Relaxed structures: amorphous SiO2/HfO2 with an oxide layer of 75% B and 25% Sc

Each slab has the added oxide between SiO2 below and HfO2 above. Learned potentials melted, quenched and relaxed it. DFT then relaxed only its middle, for up to 12 steps.

A slab (B6Hf24O108Sc2Si24), relaxed in r2SCAN:
164
Lattice="10.5 0 0 0 10.5 0 0 0 29" pbc="T T F"
O 5.556 5.339 5.488
O 2.915 6.08 5.514
O 3.831 10.454 5.527
O 4.749 7.971 5.608
O 6.627 9.704 5.631
O 1.243 9.675 5.762
O 7.293 3.114 6.04
Si 4.431 6.442 5.993
O 9.223 9.119 6.03
O 1.045 4.351 6.148
O 0.517 7.113 6.147
Si 5.069 9.499 6.067
Si 2.395 0.167 6.325
O 1.891 1.73 6.38
Si 1.555 5.878 6.404
O 9.864 2.401 6.451
Si 6.113 4.17 6.486
Si 0.204 8.68 6.538
Si 7.862 9.688 6.708
Si 0.844 2.901 6.885
Si 8.362 2.306 7.017
O 4.822 3.277 6.958
O 8.015 0.734 7.196
O 4.457 6.346 7.607
O 5.171 9.845 7.666
O 6.718 4.893 7.825
O 2.683 10.059 7.812
O 7.599 8.615 7.923
O 1.917 5.953 7.985
O 0.293 8.938 8.145
Si 4.509 2.993 8.538
O 8.348 3.036 8.488
O 0.941 3.118 8.498
Si 4.021 10.445 8.648
O 3.85 1.557 8.737
Si 3.371 5.82 8.67
Si 7.117 3.914 9.069
O 3.652 4.265 9.087
O 5.894 2.907 9.373
Si 7.729 8.904 9.519
Si 0.054 8.923 9.739
O 7.915 0.035 9.76
O 3.561 6.683 9.989
O 9.142 8.166 9.99
Si 0.763 2.706 10.055
O 4.237 9.853 10.126
O 6.449 8.396 10.345
O 1.668 1.371 10.409
O 7.477 4.73 10.396
O 9.72 2.243 10.461
O 1.494 9.029 10.52
O 10.168 10.335 10.672
Si 8.873 0.893 10.764
O 1.222 4.066 10.756
Si 5.222 9.095 11.197
Si 1.292 0.036 11.267
Si 4.007 6.444 11.532
O 5.368 5.589 11.733
Si 6.912 5.076 11.9
O 4.377 7.967 12.001
O 8.198 0.934 12.188
Si 1.35 4.835 12.191
O 2.738 5.721 12.23
O 5.84 10.171 12.199
O 0.016 5.732 12.322
O 7.903 6.185 12.53
O 1.381 0.201 12.8
O 6.909 3.739 12.773
Si 6.962 0.368 13.151
O 1.386 3.528 13.178
Si 9.346 6.301 13.32
O 9.649 7.845 13.65
O 6.317 1.706 13.765
B 6.964 2.931 13.889
O 7.574 9.849 14.198
O 3.44 1.543 14.487
B 1.38 3.918 14.506
B 3.975 2.668 14.626
O 4.388 3.862 14.745
O 1.466 5.247 14.701
O 9.287 5.436 14.696
Sc 1.515 0.726 14.756
O 7.621 3.209 15.016
Hf 9.173 9.074 15.157
O 1.632 9.266 15.188
O 10.069 0.398 15.342
O 5.439 7.593 15.412
B 2.807 8.663 15.393
O 3.968 9.404 15.408
O 1.328 2.945 15.457
O 6.59 5.598 15.568
B 6.658 6.947 15.62
O 2.893 7.307 15.704
Sc 4.363 5.665 15.802
O 7.734 7.67 15.932
B 5.015 8.796 16.031
Hf 8.423 4.544 16.234
Hf 1.117 6.404 16.32
O 10.144 7.7 16.531
O 2.781 5.015 16.932
O 10.425 4.868 17.151
O 5.474 9.231 17.207
O 8.664 9.685 17.22
Hf 9.802 0.85 17.384
O 8.823 2.605 17.36
O 1.189 1.286 17.471
Hf 1.921 3.139 17.473
O 3.762 2.51 17.584
O 4.974 5.887 17.702
O 7.951 5.778 17.917
Hf 8.549 7.812 17.96
O 1.508 6.764 18.348
O 6.594 0.952 18.912
O 6.577 3.691 18.887
Hf 3.199 5.8 18.88
Hf 4.961 2.327 19.096
O 6.886 7.854 19.149
Hf 5.686 9.604 19.138
O 1.678 4.268 19.182
Hf 0.026 5.505 19.163
Hf 6.234 5.821 19.192
Hf 8.121 2.415 19.269
O 9.346 0.833 19.397
O 4.247 0.452 19.642
O 9.611 7.311 19.551
O 9.286 4.018 19.713
O 4.303 4.235 19.701
O 4.312 7.347 19.655
O 0.333 2.289 21.285
O 5.583 2.289 21.283
O 0.334 5.789 21.287
O 5.584 5.79 21.285
O 0.337 9.284 21.29
O 5.585 9.287 21.286
O 3.056 2.297 21.479
O 8.306 2.288 21.477
O 3.055 5.799 21.481
O 8.307 5.792 21.481
O 3.056 9.294 21.48
O 8.308 9.288 21.48
Hf 4.171 0.545 21.767
Hf 9.422 0.539 21.768
Hf 4.171 4.048 21.767
Hf 9.421 4.04 21.768
Hf 4.174 7.546 21.769
Hf 9.425 7.54 21.772
Hf 1.586 2.295 22.869
Hf 6.834 2.288 22.867
Hf 1.586 5.795 22.873
Hf 6.837 5.789 22.87
Hf 1.589 9.293 22.874
Hf 6.837 9.288 22.87
O 0.29 0.545 23.242
O 5.539 0.543 23.241
O 0.29 4.045 23.243
O 5.54 4.043 23.241
O 0.295 7.54 23.248
O 5.544 7.541 23.243
O 2.732 0.546 23.291
O 7.981 0.539 23.292
O 2.732 4.047 23.293
O 7.981 4.037 23.291
O 2.738 7.547 23.3
O 7.986 7.541 23.298

A slab (B6Hf24O108Sc2Si24), relaxed in r2SCAN:
164
Lattice="10.5 0 0 0 10.5 0 0 0 29" pbc="T T F"
O 7.792 6.409 5.46
O 9.318 0.576 5.574
O 6.5 4.325 5.613
O 5.131 6.697 5.569
O 0.735 9.336 5.598
O 4.4 3.028 5.651
O 9.634 3.344 5.744
O 1.735 3.892 5.836
O 7.236 1.981 5.899
O 2.828 7.731 5.857
Si 6.416 5.857 6.035
O 10.344 5.91 5.952
Si 8.843 1.992 6.234
Si 5.953 2.95 6.215
O 9.013 8.357 6.214
Si 9.833 9.723 6.31
Si 0.259 4.372 6.355
Si 9.035 6.769 6.416
Si 2.049 9.017 6.455
Si 3.193 3.701 6.564
O 2.794 10.474 6.563
Si 3.943 6.858 6.671
O 3.531 5.275 7.045
O 3.059 2.506 7.686
O 6.294 5.914 7.664
O 9.304 1.963 7.803
O 5.747 2.725 7.804
Si 2.815 0.906 7.915
O 4.352 7.884 7.907
O 1.593 8.544 7.938
O 9.842 10.011 7.91
O 0.318 4.396 7.982
O 8.743 6.346 7.988
Si 10.226 0.905 8.637
O 1.346 0.961 8.606
O 3.918 0.04 8.801
Si 7.461 5.685 8.766
O 7.516 4.09 9.083
Si 4.244 8.943 9.169
Si 6.228 3.106 9.286
O 1.259 6.51 9.301
Si 0.667 5.042 9.403
Si 1.519 8.07 9.461
O 7.18 6.618 10.046
O 5.66 8.853 9.966
O 4.99 3.813 10.08
O 2.987 8.426 10.09
O 9.735 0.618 10.18
O 1.823 4.258 10.229
O 6.743 1.911 10.272
O 9.832 4.987 10.318
O 0.297 8.696 10.275
Si 6.857 8.049 10.738
O 8.19 8.976 10.853
Si 9.683 9.657 10.952
O 8.208 3.534 11.713
Si 4.746 4.03 11.68
Si 7.113 2.373 11.797
Si 9.564 4.335 11.782
Si 1.788 4.218 11.857
O 5.086 5.602 11.923
O 0.385 3.419 12.18
O 3.26 3.655 12.214
O 6.29 7.639 12.229
O 5.776 3.047 12.454
O 10.163 9.796 12.487
O 1.535 5.623 12.661
B 5.616 6.573 12.717
O 7.634 1.202 12.758
O 9.428 5.562 12.836
Si 0.276 6.021 13.665
O 2.073 9.564 13.726
Si 0.461 9.228 13.789
O 0.264 7.607 13.921
B 8.065 1.485 14.062
O 5.328 6.447 14.093
O 3.208 7.552 14.075
B 3.179 8.921 14.243
O 8.777 2.614 14.35
B 3.937 6.454 14.377
O 3.384 5.368 14.928
O 7.071 8.197 14.885
O 4.215 9.575 14.868
O 7.651 0.634 15.011
O 0.186 5.131 15.023
O 10.341 9.969 15.071
Hf 6.195 9.897 15.371
Hf 9.25 3.912 15.725
O 7.722 5.109 15.874
Hf 6.68 6.768 16.123
O 4.966 1.193 16.174
O 2.09 9.1 16.522
B 5.479 2.295 16.816
Hf 3.112 5.042 16.838
Sc 0.139 10.227 16.934
Sc 3.382 0.126 17.112
O 4.623 3.434 17.121
O 4.854 6.626 17.057
B 1.53 8.036 17.11
O 6.541 9.216 17.164
O 6.762 2.343 17.26
O 9.526 2.733 17.321
O 1.589 3.911 17.27
O 1.937 6.74 17.327
O 1.502 1.022 17.68
O 7.821 7.069 17.825
O 0.328 8.293 17.782
O 9.006 0.04 18.17
O 4.086 9.225 18.486
O 4.2 1.338 18.648
Hf 0.855 2.688 18.612
Hf 7.787 9.007 18.681
Hf 7.999 1.805 18.782
O 3.532 5.212 18.857
O 9.912 5.299 19.076
Hf 4.49 7.004 19.055
Hf 4.523 3.457 19.205
Hf 0.687 6.835 19.249
O 6.1 5.33 19.316
O 6.797 0.148 19.382
Hf 8.001 5.928 19.458
O 9.619 2.549 19.793
O 2.577 2.928 19.795
O 2.591 7.562 19.823
O 9.387 7.782 19.799
O 6.179 8.067 19.81
Hf 4.903 10.455 19.765
O 6.282 2.676 19.856
O 0.906 1.306 21.44
O 4.404 1.307 21.44
O 7.905 1.308 21.441
O 0.906 6.558 21.432
O 4.407 6.559 21.432
O 7.908 6.559 21.433
O 0.907 3.833 21.63
O 4.403 3.833 21.627
O 7.905 3.835 21.629
O 0.906 9.085 21.629
O 4.411 9.086 21.628
O 7.91 9.087 21.626
Hf 2.655 2.716 21.922
Hf 6.154 2.719 21.919
Hf 9.655 2.718 21.921
Hf 2.659 7.97 21.912
Hf 6.159 7.97 21.913
Hf 9.657 7.97 21.915
Hf 0.907 0.053 23.023
Hf 4.409 0.053 23.022
Hf 7.908 0.054 23.023
Hf 0.908 5.306 23.017
Hf 4.405 5.306 23.015
Hf 7.906 5.306 23.017
O 2.654 1.346 23.398
O 9.658 1.349 23.395
O 6.152 1.351 23.395
O 2.657 4.156 23.447
O 6.154 4.161 23.441
O 9.655 4.159 23.444
O 2.655 6.599 23.385
O 6.157 6.601 23.387
O 9.659 6.599 23.389
O 2.659 9.404 23.442
O 6.161 9.407 23.444
O 9.655 9.405 23.447

A slab (B6Hf24O108Sc2Si24), relaxed in r2SCAN:
164
Lattice="10.5 0 0 0 10.5 0 0 0 29" pbc="T T F"
O 3.676 7.601 5.368
O 3.082 10.198 5.502
O 5.307 5.463 5.583
O 2.122 2.226 5.664
O 2.661 4.949 5.658
O 0.123 4.007 5.86
O 5.762 9.239 5.875
Si 3.829 6.07 5.965
Si 4.127 9.036 6.047
O 0.396 0.261 6.093
O 7.866 4.524 6.117
O 7.292 7.121 6.108
Si 1.979 0.696 6.24
O 8.884 2.026 6.218
Si 1.704 3.715 6.221
O 8.358 9.813 6.172
Si 9.169 3.607 6.542
Si 6.698 5.622 6.464
Si 7.172 8.71 6.541
Si 9.377 0.523 6.67
O 3.804 6.419 7.548
O 4.008 9.13 7.664
O 2.336 0.606 7.835
O 1.901 3.538 7.824
O 6.119 5.39 8.016
O 9.402 3.874 8.127
O 7.287 8.563 8.175
O 9.405 0.626 8.297
O 8.967 6.445 8.411
Si 4.685 5.792 8.739
Si 3.455 10.267 8.659
Si 9.754 5.168 9.032
O 0.86 5.498 9.084
Si 8.414 7.812 9.085
O 4.608 0.813 9.182
Si 2.05 4.327 9.236
O 3.63 4.732 9.38
O 9.373 8.993 9.62
Si 8.709 10.498 9.606
O 7.067 10.439 9.66
O 5.061 6.802 9.929
O 2.889 9.535 9.983
Si 5.774 0.657 10.338
O 7.608 7.367 10.432
O 9.182 4.977 10.529
O 1.754 3.445 10.574
O 9.059 0.951 10.845
O 6.537 1.885 11.123
Si 6.197 6.971 11.054
Si 3.422 9.763 11.499
O 4.933 10.367 11.469
Si 8.002 1.7 11.839
O 6.372 5.611 11.946
Si 9.37 4.52 12.067
O 2.462 0.308 12.215
O 8.691 3.081 12.212
Si 1.663 3.639 12.211
O 5.703 8.02 12.162
O 3.396 8.413 12.387
O 0.417 4.654 12.451
O 2.999 4.206 12.877
B 4.544 7.902 12.922
O 1.188 2.312 13.023
O 10.458 10.462 13.03
O 7.934 0.836 13.214
O 8.587 5.35 13.223
Si 1.367 0.731 13.295
Si 7.04 5.687 13.416
Si 9.13 0.032 13.959
O 5.351 2.482 14.025
O 4.558 7.319 14.129
O 8.572 9.003 14.097
O 7.154 7.124 14.242
Sc 4.205 4.011 14.363
O 5.977 5.071 14.48
O 1.807 0.386 14.824
B 7.716 8.27 14.78
O 9.581 0.6 15.392
Si 5.631 1.999 15.517
O 5.506 0.37 15.582
Hf 5.586 6.8 15.733
O 9.78 6.319 15.9
O 3.787 5.503 15.981
O 7.166 8.458 16.035
O 0.251 8.48 16.233
O 4.423 8.8 16.203
O 6.95 2.569 16.264
O 4.327 2.707 16.312
B 5.172 9.905 16.433
Hf 0.693 10.415 16.361
O 7.556 5.486 16.566
B 8.903 5.55 16.628
B 9.975 7.485 16.626
B 2.872 5.647 16.957
O 1.116 1.549 17.603
O 9.42 4.684 17.63
O 2.579 6.844 17.554
O 2.322 4.538 17.699
Hf 7.377 3.694 17.842
O 9.162 7.468 17.785
O 2.229 9.735 17.844
O 5.552 10.009 17.826
O 5.633 7.361 17.85
O 9.012 10.071 17.889
O 5.558 4.767 17.957
Hf 7.557 8.697 18.12
Hf 4.144 3.361 18.247
Hf 3.779 8.472 18.205
Hf 0.207 3.168 18.438
O 8.856 2.383 18.583
O 5.986 2.387 18.798
O 3.61 1.724 19.277
Hf 1.947 0.505 19.425
Hf 9.258 0.599 19.532
Hf 5.436 0.663 19.543
Hf 2.109 5.957 19.542
Hf 5.77 6.081 19.516
Sc 9.28 6.23 19.572
O 0.55 7.056 19.671
O 3.875 7.104 19.736
O 7.441 7.345 19.656
O 7.407 4.698 19.816
O 7.308 10.133 19.846
O 0.45 1.89 19.945
O 0.497 4.524 19.895
O 3.864 9.785 19.912
O 3.857 4.511 19.956
O 0.333 9.868 19.986
O 2.127 0.49 21.608
O 5.627 0.493 21.602
O 9.118 0.492 21.605
O 2.129 5.742 21.613
O 5.631 5.744 21.614
O 9.12 5.743 21.616
O 2.131 3.213 21.801
O 5.628 3.216 21.806
O 9.127 3.216 21.804
O 2.13 8.463 21.804
O 5.633 8.462 21.807
O 9.129 8.462 21.804
Hf 0.38 4.329 22.093
Hf 3.88 4.329 22.095
Hf 7.378 4.332 22.098
Hf 0.379 9.577 22.089
Hf 3.882 9.576 22.088
Hf 7.379 9.578 22.088
Hf 2.129 1.74 23.191
Hf 5.628 1.738 23.191
Hf 9.126 1.742 23.19
Hf 2.131 6.992 23.196
Hf 5.631 6.991 23.201
Hf 9.129 6.993 23.2
O 0.372 0.445 23.561
O 3.881 0.442 23.561
O 7.374 0.445 23.562
O 0.38 2.885 23.613
O 3.877 2.885 23.62
O 7.377 2.887 23.62
O 0.381 5.695 23.568
O 3.88 5.695 23.57
O 7.377 5.695 23.578
O 0.38 8.138 23.619
O 3.88 8.137 23.618
O 7.382 8.14 23.623

A slab (B6Hf24O108Sc2Si24), relaxed in r2SCAN:
164
Lattice="10.5 0 0 0 10.5 0 0 0 29" pbc="T T F"
O 2.317 4.683 5.374
O 10.159 4.002 5.536
O 4.77 3.497 5.567
O 4.715 6.122 5.645
O 7.372 3.883 5.926
Si 3.841 4.795 5.966
O 1.594 2.268 6.148
Si 1.159 3.825 6.163
O 6.919 7.622 6.178
O 6.469 1.469 6.4
O 2.811 0.039 6.52
Si 6.066 3.047 6.45
Si 8.874 3.632 6.488
O 8.157 9.908 6.521
Si 5.41 7.195 6.655
O 4.389 8.449 6.723
O 8.982 2.022 6.781
O 9.612 7.793 6.935
Si 7.846 0.887 7.077
Si 8.081 8.376 7.062
Si 2.26 1.358 7.297
Si 3.17 9.232 7.413
O 3.602 4.779 7.566
O 1.856 8.238 7.58
O 1.033 4.197 7.749
O 8.996 4.578 7.811
O 5.712 3.369 8.022
O 3.384 2.216 8.109
Si 0.318 7.854 8.056
O 5.585 6.609 8.17
O 1.217 0.791 8.399
Si 4.162 3.597 8.508
O 7.567 8.204 8.621
O 7.768 0.681 8.663
Si 10.361 4.846 8.663
O 0.245 6.421 8.829
O 3.718 9.927 8.79
O 10.392 9.069 9.032
Si 6.509 7.247 9.338
Si 0.602 10.423 9.631
O 5.681 0.425 10.018
O 3.725 4.057 9.977
O 9.734 4.487 10.14
O 5.492 8.215 10.133
Si 4.711 9.651 10.074
Si 7.246 0.692 10.164
O 7.418 6.171 10.169
O 10.078 0.808 10.545
O 1.698 9.92 10.729
O 7.496 2.152 10.832
Si 8.621 5.396 10.942
O 7.953 10.095 11.145
Si 4.008 4.065 11.566
O 4.117 9.749 11.554
O 5.341 3.187 11.659
O 9.583 6.394 11.8
Si 9.293 0.205 11.889
Si 6.889 3.055 12.01
O 7.797 4.463 12.027
O 4.338 5.577 12.037
Si 1.462 10.041 12.345
O 2.794 3.439 12.434
O 10.383 9.661 12.554
O 1.723 1.067 12.809
B 10.438 6.013 12.774
O 1.244 6.408 12.878
O 8.816 1.187 13.035
Si 4.056 9.213 13.064
O 4.867 7.838 13.293
O 2.428 9.078 13.252
Si 4.643 6.236 13.501
Si 2.327 2.358 13.581
O 6.894 2.78 13.584
O 9.954 5.132 13.765
O 4.718 10.324 14.027
B 1.914 6.272 14.085
Sc 7.695 4.733 14.331
O 5.798 5.442 14.272
O 3.219 6.184 14.311
O 3.659 1.942 14.409
B 4.671 1.069 14.604
O 1.267 2.969 14.618
O 8.167 6.667 14.669
Hf 7.812 1.352 14.828
O 8.363 9.798 14.856
B 10.482 5.349 15.019
O 1.095 6.114 15.206
B 9.682 10.05 15.245
O 8.711 3.051 15.285
O 5.719 1.41 15.422
O 10.018 0.837 15.511
O 10.378 8.95 15.614
Hf 8.156 8.002 15.963
Hf 0.017 2.703 16.205
O 9.982 4.839 16.165
O 6.296 8.856 16.539
O 7.58 0.901 17.017
O 2.136 0.083 17.182
O 4.546 3.862 17.227
O 7.371 6.661 17.296
O 4.78 7.152 17.311
B 5.281 8.482 17.319
Sc 5.923 2.191 17.35
O 1.598 3.876 17.373
O 7.134 3.857 17.373
O 1.98 7.303 17.422
Hf 0.882 9.104 17.448
O 9.796 7.484 17.534
Hf 0.727 5.701 17.683
Hf 5.767 5.383 17.761
O 9.71 2.478 18.06
O 4.52 9.172 18.3
O 10.003 10.066 18.419
O 4.451 1.792 18.623
Hf 3.146 3.641 18.74
Hf 8.254 0.267 18.777
Hf 3.145 0.318 18.867
Hf 8.438 3.68 18.905
Hf 8.414 7.041 18.948
Hf 3.349 7.261 18.895
O 9.686 5.346 18.953
O 4.38 5.463 19.195
O 1.935 5.56 19.34
O 7.507 8.929 19.283
O 2.049 1.982 19.407
O 7.253 2.017 19.398
O 7.111 5.456 19.433
O 2.032 8.966 19.369
O 3.165 0.227 21.023
O 8.417 0.22 21.031
O 3.163 3.729 21.027
O 8.414 3.726 21.03
O 3.159 7.236 21.025
O 8.411 7.225 21.029
O 0.64 0.228 21.218
O 5.891 0.227 21.224
O 0.638 3.729 21.219
O 5.891 3.727 21.224
O 0.635 7.229 21.219
O 5.886 7.227 21.221
Hf 1.756 1.978 21.508
Hf 7.006 1.976 21.517
Hf 1.752 5.481 21.509
Hf 7.003 5.479 21.515
Hf 1.755 8.979 21.507
Hf 7.004 8.977 21.514
Hf 4.419 0.225 22.608
Hf 9.674 0.224 22.61
Hf 4.419 3.726 22.611
Hf 9.671 3.726 22.612
Hf 4.416 7.228 22.609
Hf 9.669 7.227 22.611
O 0.32 1.976 23.032
O 3.127 1.979 22.98
O 5.567 1.976 23.037
O 8.38 1.979 22.986
O 0.317 5.478 23.034
O 3.123 5.482 22.98
O 5.564 5.477 23.037
O 8.377 5.479 22.985
O 0.319 8.977 23.034
O 3.126 8.983 22.981
O 5.567 8.975 23.037
O 8.377 8.976 22.987

A slab (B6Hf24O108Sc2Si24), relaxed in r2SCAN:
164
Lattice="10.5 0 0 0 10.5 0 0 0 29" pbc="T T F"
O 1.498 8.148 5.328
O 9.318 9.075 5.43
O 4.139 8.991 5.458
O 3.448 6.298 5.748
O 6.758 9.815 5.698
Si 2.994 7.885 5.931
Si 0.307 8.926 6.119
O 0.81 10.486 6.223
Si 5.265 9.789 6.384
Si 8.231 9.89 6.356
O 5.073 0.924 6.559
O 8.931 0.849 6.748
O 4.364 3.748 6.789
O 0.397 2.699 7
Si 3.603 5.219 7.009
Si 0.012 1.104 7.111
Si 4.455 2.186 7.396
O 2.082 4.79 7.439
O 2.825 8.132 7.539
O 10.45 8.149 7.538
O 2.952 1.601 7.594
O 5.263 8.869 7.762
O 8.076 9.159 7.789
Si 1.056 3.74 8.109
O 4.382 6.175 8.117
O 8.307 6.559 8.209
Si 4.171 7.804 8.397
Si 9.045 8.014 8.367
O 0.596 0.721 8.609
O 5.297 2.321 8.794
Si 2.056 1.378 8.927
O 6.665 4.502 8.91
O 10.365 4.466 8.916
O 1.781 2.927 9.341
Si 7.573 5.755 9.457
Si 5.836 3.437 9.828
O 3.934 8.203 9.914
O 9.284 8.299 9.913
O 2.973 0.606 9.97
O 6.583 6.675 10.36
Si 10.091 4.471 10.513
O 4.569 4.125 10.616
O 8.67 5.234 10.552
O 6.732 2.734 11.013
O 9.981 3.005 11.271
O 0.768 5.233 11.342
Si 3.746 8.416 11.491
Si 9.028 8.629 11.454
Si 3.055 0.759 11.574
O 9.55 10.152 11.737
O 2.234 7.951 11.834
Si 6.487 7.178 11.931
O 7.511 8.467 11.939
O 1.499 0.826 12.002
O 3.85 9.948 12.036
O 3.745 2.102 12.082
Si 4.127 3.677 12.122
O 4.943 7.63 12.194
O 10.031 7.63 12.233
Si 0.242 0.139 12.688
Si 6.792 2.828 12.653
O 2.916 4.548 12.727
Si 9.783 2.951 12.894
Si 1.366 5.025 12.856
Si 0.995 7.828 12.866
O 5.479 3.774 13.046
O 8.259 3.422 13.121
O 6.829 6.141 13.073
O 6.72 1.484 13.527
O 0.816 9.355 13.544
O 10.098 1.403 13.584
O 0.404 3.907 13.556
O 1.281 6.443 13.66
Sc 6.146 5.692 14.876
O 3.033 0.382 15.015
O 5.137 7.457 15.222
O 2.93 8.517 15.227
B 2.307 9.742 15.374
Hf 7.083 1.613 15.508
B 4.313 8.436 15.451
O 6.594 3.715 15.638
B 4.23 0.436 15.669
O 7.972 5.831 15.849
O 4.972 1.538 15.874
O 8.92 2.672 15.899
O 4.36 4.929 15.906
O 8.375 0.133 15.979
Hf 10.204 1.12 15.961
O 2.019 4.584 15.993
O 4.776 9.675 16.103
O 1.156 9.926 16.091
O 1.118 2.408 16.337
B 3.137 5.306 16.422
B 2.035 3.354 16.6
B 8.744 6.652 16.623
O 8.736 7.991 16.615
Hf 5.111 3.46 17.205
Hf 8.139 4.059 17.232
O 6.811 2.279 17.48
O 3.085 3.108 17.479
O 3.054 6.15 17.462
O 9.439 5.842 17.586
O 3.137 0.461 17.945
O 10.117 0.536 17.879
O 6.442 4.941 17.991
Hf 8.517 9.456 18.004
O 6.624 10.295 18.11
Hf 1.387 9.826 18.269
Hf 4.709 9.614 18.38
O 10.422 8.539 18.73
O 5.185 7.758 18.818
O 2.825 8.577 18.85
O 8.535 2.934 18.996
O 4.951 2.7 19.148
O 7.992 7.892 19.167
Hf 6.778 1.509 19.381
Hf 3.005 1.938 19.409
Hf 3.173 6.666 19.352
Hf 9.912 6.727 19.445
O 1.336 2.921 19.464
Hf 6.555 6.409 19.46
Sc 10.16 1.897 19.581
O 1.293 5.993 19.831
O 8.396 0.336 19.897
O 1.381 0.388 19.931
O 4.902 0.273 19.963
O 4.741 5.541 19.994
O 8.355 5.527 20.009
O 3.075 1.547 21.579
O 6.595 1.549 21.584
O 10.09 1.555 21.585
O 3.091 6.8 21.582
O 6.573 6.803 21.584
O 10.091 6.804 21.579
O 3.084 4.271 21.766
O 6.58 4.277 21.772
O 10.085 4.281 21.782
O 3.088 9.523 21.774
O 6.591 9.527 21.781
O 10.09 9.527 21.771
Hf 1.339 0.145 22.065
Hf 4.838 0.138 22.063
Hf 8.341 0.146 22.071
Hf 1.338 5.394 22.063
Hf 4.83 5.396 22.067
Hf 8.332 5.392 22.065
Hf 3.082 2.807 23.16
Hf 6.582 2.81 23.162
Hf 10.086 2.808 23.168
Hf 3.087 8.056 23.166
Hf 6.586 8.056 23.168
Hf 10.09 8.06 23.162
O 1.334 1.516 23.54
O 4.832 1.516 23.527
O 8.34 1.518 23.542
O 1.339 6.767 23.534
O 4.832 6.764 23.545
O 8.335 6.767 23.531
O 1.339 3.959 23.591
O 4.83 3.957 23.591
O 8.328 3.957 23.59
O 1.337 9.209 23.592
O 4.837 9.206 23.593
O 8.342 9.207 23.594

A slab (B6Hf24O108Sc2Si24), relaxed in r2SCAN:
164
Lattice="10.5 0 0 0 10.5 0 0 0 29" pbc="T T F"
O 9.98 6.447 5.317
O 8.835 9.25 5.338
O 8.344 1.584 5.745
O 1.002 4.284 5.663
Si 9.176 7.733 5.956
O 4.013 0.08 6.119
O 3.7 4.014 6.081
O 8.813 4.104 6.059
O 7.734 7.048 6.148
O 5.351 8.254 6.112
O 2.123 1.965 6.184
Si 10.143 5.045 6.158
Si 8.335 0.041 6.267
O 6.27 3.27 6.329
Si 2.203 3.553 6.489
O 1.362 9.98 6.543
Si 7.845 2.907 6.58
O 6.756 10.362 6.606
O 5.545 5.747 6.699
Si 5.262 9.753 6.735
Si 2.582 0.539 6.771
Si 6.294 7.138 6.829
Si 5.084 4.227 6.897
O 10.095 8.07 7.252
O 9.394 0.018 7.522
Si 0.196 9.522 7.608
O 10.331 5.324 7.76
O 1.98 3.914 8.077
O 7.871 2.614 8.195
O 4.989 9.603 8.322
O 2.798 0.661 8.371
O 6.611 7.559 8.376
O 4.756 4.007 8.467
Si 0.583 4.335 8.807
O 10.26 2.956 8.979
O 0.914 9.46 9.057
Si 8.726 3.002 9.508
Si 2.196 10.237 9.63
Si 6.531 7.124 9.92
Si 4.824 9.481 9.897
Si 4.91 4.413 10.008
O 5.974 5.62 10.042
O 8.583 4.524 10.071
O 1.011 5.171 10.08
O 3.264 9.11 10.074
O 5.097 0.413 10.582
O 5.688 8.324 10.595
O 8.349 1.957 10.664
O 7.943 7.02 10.673
O 5.326 3.049 10.761
O 3.679 5.001 10.855
O 1.885 0.449 11.082
Si 8.543 5.65 11.262
Si 5.142 1.68 11.57
Si 0.891 5.354 11.673
O 9.973 6.08 11.862
Si 8.014 1.674 12.22
O 0.95 3.885 12.346
O 2.065 6.286 12.306
Si 3.543 5.585 12.376
O 3.74 1.608 12.461
O 6.425 1.575 12.512
O 7.775 4.949 12.512
O 8.659 0.25 12.579
Si 2.567 0.43 12.566
O 4.729 6.623 12.736
O 3.11 9.515 13.14
O 8.619 2.822 13.18
B 8.548 4.171 13.353
O 3.561 4.399 13.462
O 7.729 8.431 13.474
Sc 2.139 3.13 13.603
O 1.633 1.06 13.755
B 5.121 7.189 13.911
Si 8.389 9.845 13.896
O 9.311 4.783 14.299
B 3.193 8.805 14.341
O 6.299 6.883 14.529
B 7.534 7.49 14.47
O 4.281 8.026 14.595
O 9.754 9.708 14.702
O 7.282 0.085 14.816
O 2.251 8.902 15.333
Sc 0.865 10.377 15.332
O 1.204 3.913 15.358
O 8.489 7.27 15.387
Si 10.029 4.202 15.62
O 5.751 1.706 15.699
B 6.807 0.881 15.781
O 9.403 2.734 15.856
O 1.977 6.037 16.015
B 2.12 4.726 16.169
O 9.906 5.3 16.838
O 2.895 3.979 17.048
O 7.395 0.861 17.107
O 0.749 0.627 17.174
Hf 8.883 7.253 17.296
Hf 2.292 7.579 17.304
O 7.078 6.158 17.429
O 0.272 8.33 17.41
O 3.986 6.362 17.49
O 7.314 8.662 17.496
O 3.962 8.873 17.482
O 3.748 1.269 17.59
O 7.246 3.396 17.625
Hf 5.617 2.112 17.685
Hf 8.952 2.303 17.753
O 0.286 3.184 17.923
Hf 5.588 7.465 17.942
Hf 1.984 2.129 18.026
O 1.795 6.052 18.771
Hf 0.336 9.839 18.919
O 9.165 0.688 18.954
Hf 0.155 4.888 18.994
Hf 7.23 4.908 18.989
Hf 3.685 4.996 18.966
Hf 7.447 10.005 18.964
Hf 3.82 10.168 19.008
O 5.729 0.722 19.102
O 9.023 6.065 19.082
O 5.215 3.542 19.154
O 2.118 8.716 19.299
O 1.993 0.714 19.416
O 5.513 6.059 19.433
O 9.081 8.739 19.447
O 2.187 3.533 19.511
O 8.922 3.526 19.478
O 5.58 8.774 19.497
O 0.279 4.645 21.093
O 3.777 4.644 21.096
O 7.282 4.648 21.099
O 0.283 9.895 21.105
O 3.792 9.898 21.104
O 7.288 9.899 21.109
O 0.284 2.121 21.287
O 3.783 2.122 21.294
O 7.284 2.125 21.3
O 0.284 7.374 21.292
O 3.783 7.374 21.291
O 7.283 7.375 21.298
Hf 2.033 3.239 21.578
Hf 5.532 3.24 21.585
Hf 9.035 3.24 21.581
Hf 2.034 8.49 21.586
Hf 5.535 8.491 21.59
Hf 9.035 8.493 21.591
Hf 0.286 0.658 22.683
Hf 3.785 0.656 22.685
Hf 7.285 0.657 22.69
Hf 0.281 5.903 22.676
Hf 3.78 5.904 22.678
Hf 7.282 5.905 22.683
O 2.03 4.614 23.046
O 9.032 4.616 23.05
O 2.032 1.808 23.109
O 5.532 1.807 23.114
O 9.038 1.808 23.111
O 5.531 4.614 23.052
O 2.032 7.054 23.107
O 5.529 7.054 23.113
O 9.034 7.055 23.111
O 2.037 9.865 23.055
O 5.535 9.867 23.06
O 9.035 9.867 23.063
